Relaxed crystal structures

Ba2SbCl (R-3m), relaxed in r2SCAN+rVV10:
{"group": "R-3m", "cell": {"a": 4.98, "c": 21.751}, "sites": [["Ba", "6c", 0, 0, 0.2499], ["Sb", "3a", 0, 0, 0], ["Cl", "3b", 0, 0, 0.5]]}

Ra2SbI (R-3m), relaxed in r2SCAN+rVV10:
{"group": "R-3m", "cell": {"a": 5.201, "c": 25.227}, "sites": [["Ra", "6c", 0, 0, 0.2604], ["Sb", "3a", 0, 0, 0], ["I", "3b", 0, 0, 0.5]]}

Mg2SbI (I-42d), relaxed in PBEsol:
{"group": "I-42d", "cell": {"a": 6.489, "c": 13.529}, "sites": [["Mg", "8d", 0.2101, 0.25, 0.125], ["Sb", "4a", 0, 0, 0], ["I", "4b", 0, 0, 0.5]]}

Ba2SbCl (R-3m), relaxed in r2SCAN:
{"group": "R-3m", "cell": {"a": 4.989, "c": 22.414}, "sites": [["Ba", "6c", 0, 0, 0.2517], ["Sb", "3a", 0, 0, 0], ["Cl", "3b", 0, 0, 0.5]]}

Ca2SbCl (R-3m), relaxed in r2SCAN+rVV10:
{"group": "R-3m", "cell": {"a": 4.503, "c": 20.117}, "sites": [["Ca", "6c", 0, 0, 0.2544], ["Sb", "3a", 0, 0, 0], ["Cl", "3b", 0, 0, 0.5]]}

Ba2PCl (R-3m), relaxed in r2SCAN+rVV10:
{"group": "R-3m", "cell": {"a": 4.644, "c": 22.352}, "sites": [["Ba", "6c", 0, 0, 0.2579], ["P", "3a", 0, 0, 0], ["Cl", "3b", 0, 0, 0.5]]}

Ba2AsCl (P63/mmc), relaxed in r2SCAN+rVV10:
{"group": "P6_3/mmc", "cell": {"a": 4.661, "c": 15.477}, "sites": [["Ba", "4f", "1/3", "2/3", 0.1129], ["As", "2a", 0, 0, 0], ["Cl", "2d", "1/3", "2/3", 0.75]]}

Ba2AsCl (R-3m), relaxed in r2SCAN+rVV10:
{"group": "R-3m", "cell": {"a": 4.728, "c": 22.243}, "sites": [["Ba", "6c", 0, 0, 0.256], ["As", "3a", 0, 0, 0], ["Cl", "3b", 0, 0, 0.5]]}

Ba2AsCl (P3m1), relaxed in r2SCAN+rVV10:
{"group": "P3m1", "cell": {"a": 4.663, "c": 15.389}, "sites": [["Cl", "1a", 0, 0, 0], ["Ba", "1b", "1/3", "2/3", 0.1327], ["As", "1c", "2/3", "1/3", 0.2454], ["Ba", "1a", 0, 0, 0.3596], ["Cl", "1b", "1/3", "2/3", 0.4951], ["Ba", "1a", 0, 0, 0.6411], ["As", "1b", "1/3", "2/3", 0.7562], ["Ba", "1c", "2/3", "1/3", 0.8696]]}

Ba2AsCl (R-3m), relaxed in r2SCAN+rVV10:
{"group": "R-3m", "cell": {"a": 4.681, "c": 68.797}, "sites": [["Ba", "6c", 0, 0, 0.304], ["Ba", "6c", 0, 0, 0.0798], ["Ba", "6c", 0, 0, 0.1414], ["As", "6c", 0, 0, 0.3879], ["As", "3b", 0, 0, 0.5], ["Cl", "3a", 0, 0, 0], ["Cl", "6c", 0, 0, 0.2227]]}

Ba2PCl (R-3m), relaxed in r2SCAN:
{"group": "R-3m", "cell": {"a": 4.663, "c": 22.672}, "sites": [["Ba", "6c", 0, 0, 0.2588], ["P", "3a", 0, 0, 0], ["Cl", "3b", 0, 0, 0.5]]}
